Relaxed structures: AlAs/In0.5625Al0.1875Ga0.25As on AlAs0.8125Sb0.1875(001)

Each layer is strained to the substrate's lattice, and an alloy is one quasirandom cell.

Bulk In0.5625Al0.1875Ga0.25As, strained in its (001) plane (3 Al, 16 As, 4 Ga and 9 In atoms), relaxed in r2SCAN+rVV10:
32
Lattice="8.1445 0 0 0 8.1445 0 0 0 12.0676" pbc="T T T"
In 4.125 0.013 0.733
In 8.088 0.014 0.729
Ga 4.128 4.056 0.723
In 8.097 4.059 0.724
As 2.145 4.072 2.142
As 6.003 3.974 2.284
As 2.033 8.141 2.265
As 6.108 0.104 2.41
In 2.076 2.076 3.823
Al 6.072 2.079 3.831
In 2.081 6.065 3.821
In 6.073 6.072 3.818
As 8.04 2.148 5.278
As 4.184 2.036 5.395
As 8.138 6.006 5.366
As 4.09 6.113 5.482
Al 4.122 0.018 6.826
In 8.083 0.023 6.816
Ga 4.118 4.058 6.814
Ga 8.09 4.056 6.805
As 2.03 4.056 8.1
As 2.137 0.01 8.207
As 6.104 4.065 8.295
As 5.992 0 8.408
In 2.072 2.071 9.758
Al 6.075 2.064 9.758
In 2.071 6.068 9.75
Ga 6.074 6.07 9.758
As 8.046 2.035 11.172
As 8.042 6.109 11.194
As 4.175 2.139 11.288
As 4.178 6.005 11.309

A superlattice of the two layers (28 Al, 48 As, 5 Ga and 15 In atoms), relaxed in r2SCAN:
96
Lattice="8.1445 0 0 0 8.1445 0 0 0 34.8187" pbc="T T T"
Al 4.083 0.024 0.722
Al 8.135 0.025 0.685
Al 4.082 4.054 0.732
Al 8.135 4.055 0.72
As 2.028 0.025 2.082
As 6.118 0.007 2.105
As 2.033 4.053 2.098
As 6.112 4.07 2.121
Al 2.034 2.035 3.5
Al 6.113 2.035 3.501
Al 2.034 6.114 3.46
Al 6.112 6.114 3.49
As 0.001 2.037 4.885
As 4.073 2.036 4.88
As 0.008 6.111 4.867
As 4.066 6.112 4.862
Al 0.003 4.078 6.26
Al 4.071 4.078 6.259
Al 0.003 8.143 6.26
Al 4.071 8.143 6.259
As 2.037 0 7.644
As 6.11 -0.001 7.641
As 2.035 4.075 7.648
As 6.111 4.076 7.645
Al 2.034 2.034 9.03
Al 6.112 2.034 9.03
Al 2.034 6.113 9.029
Al 6.112 6.112 9.03
As 0.002 2.028 10.425
As 4.071 2.034 10.41
As 0.001 6.118 10.42
As 4.072 6.112 10.405
Al 0.003 4.076 11.793
Al 4.07 4.076 11.786
Al 0.003 8.141 11.83
Al 4.071 8.141 11.795
As 2.04 4.082 13.176
As 6.106 4.076 13.163
As 2.057 8.135 13.21
As 6.089 8.14 13.199
Al 2.053 2.052 14.562
Al 6.093 2.052 14.558
Al 2.054 6.093 14.603
Al 6.093 6.092 14.573
As -0.001 2.036 15.879
As 8.131 6.109 15.921
As 4.074 2.117 15.958
As 4.091 6.024 16
In 4.087 0.017 17.51
In 8.123 0.02 17.512
Ga 4.085 4.05 17.462
In 8.127 4.053 17.51
As 2.152 4.065 18.941
As 5.987 3.968 19.002
As 6.104 0.107 19.143
As 2.033 8.141 19.078
In 6.069 6.066 20.544
In 2.079 2.075 20.614
Al 6.067 2.081 20.566
In 2.084 6.059 20.607
As 8.025 2.15 22.028
As 8.121 6.003 22.114
As 4.198 2.034 22.151
As 4.108 6.112 22.236
Al 4.126 0.016 23.574
In 8.075 0.023 23.56
Ga 4.122 4.057 23.562
Ga 8.083 4.057 23.552
As 2.03 4.053 24.837
As 2.136 0.01 24.945
As 6.102 4.062 25.039
As 5.99 8.144 25.156
In 2.077 2.071 26.497
Al 6.075 2.065 26.494
In 2.074 6.066 26.485
Ga 6.074 6.064 26.491
As 8.045 2.038 27.898
As 8.04 6.105 27.918
As 4.181 2.148 28.027
As 4.182 5.995 28.044
In 4.132 0.01 29.514
In 8.076 0.012 29.508
Ga 4.138 4.057 29.543
In 8.091 4.059 29.514
As 2.13 4.073 30.932
As 2.03 8.139 31.016
As 6.025 3.974 31.107
As 6.106 0.101 31.196
In 2.054 2.058 32.579
Al 6.092 2.058 32.634
In 2.057 6.082 32.582
In 6.095 6.087 32.629
As 4.157 2.044 34.135
As 8.062 2.06 34.1
As 0.017 6.095 34.197
As 4.061 6.107 34.233
